Relaxed structures from a DFT study of gaseous MoOCl(OiPr); name: chloro(isopropoxo)oxomolybdenum

They can include metastable forms and fragments. An ion may have rearranged or come apart. Learned potentials proposed many of the starting structures.

The neutral form of MoOCl(OiPr) (3 C, 1 Cl, 7 H, 1 Mo and 2 O atoms, triplet), relaxed in ωB97X-D3(BJ):
14
pbc="F F F"
Mo -1.636 -1.76 -0.1
O -0.865 -2.747 -1.183
Cl -3.697 -2.419 0.65
C 0.162 1.248 -1.006
C 0.11 0.728 0.425
C 1.377 -0.014 0.832
O -1.018 -0.134 0.577
H 0.986 1.968 -1.128
H -0.781 1.751 -1.269
H 0.326 0.415 -1.711
H -0.06 1.571 1.117
H 1.557 -0.865 0.153
H 2.251 0.654 0.782
H 1.289 -0.395 1.86

The cation of MoOCl(OiPr) (3 C, 1 Cl, 7 H, 1 Mo and 2 O atoms, charge +1, doublet), relaxed in ωB97X-D3(BJ):
14
pbc="F F F"
Mo -2.316 1.024 -0.145
O -2.214 1.511 1.41
Cl -2.539 2.688 -1.554
C 1.269 0.105 -0.961
C 0.252 -0.763 -0.248
C 0.416 -0.867 1.252
O -1.091 -0.18 -0.532
H 1.303 1.114 -0.521
H 1.052 0.177 -2.036
H 2.264 -0.351 -0.842
H 0.173 -1.755 -0.719
H 1.375 -1.361 1.469
H -0.383 -1.472 1.705
H 0.438 0.13 1.721

The anion of MoOCl(OiPr) (3 C, 1 Cl, 7 H, 1 Mo and 2 O atoms, charge -1, doublet), relaxed in ωB97X-D3(BJ):
14
pbc="F F F"
Mo -1.339 -1.48 1.379
O -2.342 -0.558 2.358
Cl -2.136 -3.516 0.51
C 0.552 -0.165 -1.49
C 0.862 0.152 -0.025
C 0.271 1.498 0.398
O 0.415 -0.877 0.812
H 0.985 -1.14 -1.766
H -0.54 -0.227 -1.629
H 0.96 0.608 -2.166
H 1.968 0.216 0.083
H -0.827 1.464 0.299
H 0.506 1.698 1.455
H 0.664 2.326 -0.218

The neutral form of MoCl(OiPr) (3 C, 1 Cl, 7 H, 1 Mo and 1 O atoms, quintet), relaxed in ωB97X-D3(BJ):
13
pbc="F F F"
Mo 1.38 1.396 1.729
Cl 3.052 2.493 0.608
C -0.821 0.474 -1.111
C -0.72 -0.18 0.262
C 0.237 -1.369 0.273
O -0.326 0.801 1.219
H -1.508 1.333 -1.077
H 0.169 0.834 -1.436
H -1.192 -0.242 -1.861
H -1.722 -0.523 0.576
H 1.246 -1.059 -0.053
H -0.108 -2.158 -0.413
H 0.311 -1.8 1.284

The cation of MoCl(OiPr) (3 C, 1 Cl, 7 H, 1 Mo and 1 O atoms, charge +1, quartet), relaxed in ωB97X-D3(BJ):
13
pbc="F F F"
Mo 1.181 1.809 1.637
Cl 3.133 2.42 0.837
C -0.837 0.481 -1.094
C -0.685 -0.235 0.233
C 0.245 -1.432 0.22
O -0.145 0.74 1.209
H -1.478 1.369 -1
H 0.146 0.773 -1.499
H -1.309 -0.202 -1.816
H -1.664 -0.494 0.664
H 1.237 -1.157 -0.174
H -0.177 -2.205 -0.44
H 0.353 -1.868 1.224

The anion of MoCl(OiPr) (3 C, 1 Cl, 7 H, 1 Mo and 1 O atoms, charge -1, sextet), relaxed in ωB97X-D3(BJ):
13
pbc="F F F"
Mo 1.603 1.738 1.135
Cl 3.638 3.107 1.364
C -0.911 0.387 -1.113
C -0.722 -0.203 0.294
C 0.125 -1.484 0.227
O -0.19 0.721 1.173
H -1.523 1.302 -1.054
H 0.071 0.666 -1.535
H -1.402 -0.325 -1.801
H -1.736 -0.506 0.655
H 1.13 -1.246 -0.163
H -0.332 -2.254 -0.422
H 0.249 -1.902 1.24
